Relaxed crystal structures

BaPtIn6 (P4/mmm), relaxed in r2SCAN:
{"group": "P4/mmm", "cell": {"a": 4.793, "c": 9.229}, "sites": [["Ba", "1a", 0, 0, 0], ["Pt", "1b", 0, 0, 0.5], ["In", "2h", 0.5, 0.5, 0.1517], ["In", "4i", 0, 0.5, 0.338]]}

LiPtIn4 (I4/mcm), relaxed in r2SCAN:
{"group": "I4/mcm", "cell": {"a": 6.688, "c": 11.328}, "sites": [["Li", "4c", 0, 0, 0], ["Pt", "4a", 0, 0, 0.25], ["In", "16l", 0.164, 0.664, 0.1338]]}

Sc3Pt2In3 (P-62m), relaxed in r2SCAN:
{"group": "P-62m", "cell": {"a": 7.465, "c": 3.355}, "sites": [["Sc", "3f", 0.4218, 0, 0], ["Pt", "2d", "1/3", "2/3", 0.5], ["In", "3g", 0.7664, 0, 0.5]]}

BaPd2In3 (P6/mmm), relaxed in r2SCAN:
{"group": "P6/mmm", "cell": {"a": 6.203, "c": 4.31}, "sites": [["Ba", "1a", 0, 0, 0], ["Pd", "2c", "1/3", "2/3", 0], ["In", "3g", 0.5, 0, 0.5]]}

Ba6PtAu (P-31c), relaxed in r2SCAN:
{"group": "P-31c", "cell": {"a": 7.953, "c": 15.173}, "sites": [["Ba", "12i", 0.0059, 0.3246, 0.1213], ["Pt", "2b", 0, 0, 0], ["Au", "2c", "1/3", "2/3", 0.25]]}

Li2Ba2In (C2/c), relaxed in r2SCAN:
{"group": "C2/c", "cell": {"a": 11.303, "b": 6.749, "c": 9.505, "beta": 103.08}, "sites": [["Li", "8f", 0.1054, 0.105, 0.4967], ["Ba", "8f", 0.1545, 0.3832, 0.1571], ["In", "4e", 0, 0.8544, 0.25]]}

Li2Ba2In (P4/mbm), relaxed in r2SCAN:
{"group": "P4/mbm", "cell": {"a": 7.787, "c": 5.601}, "sites": [["In", "2a", 0, 0, 0], ["Li", "4g", 0.3686, 0.8686, 0], ["Ba", "4h", 0.2022, 0.7022, 0.5]]}
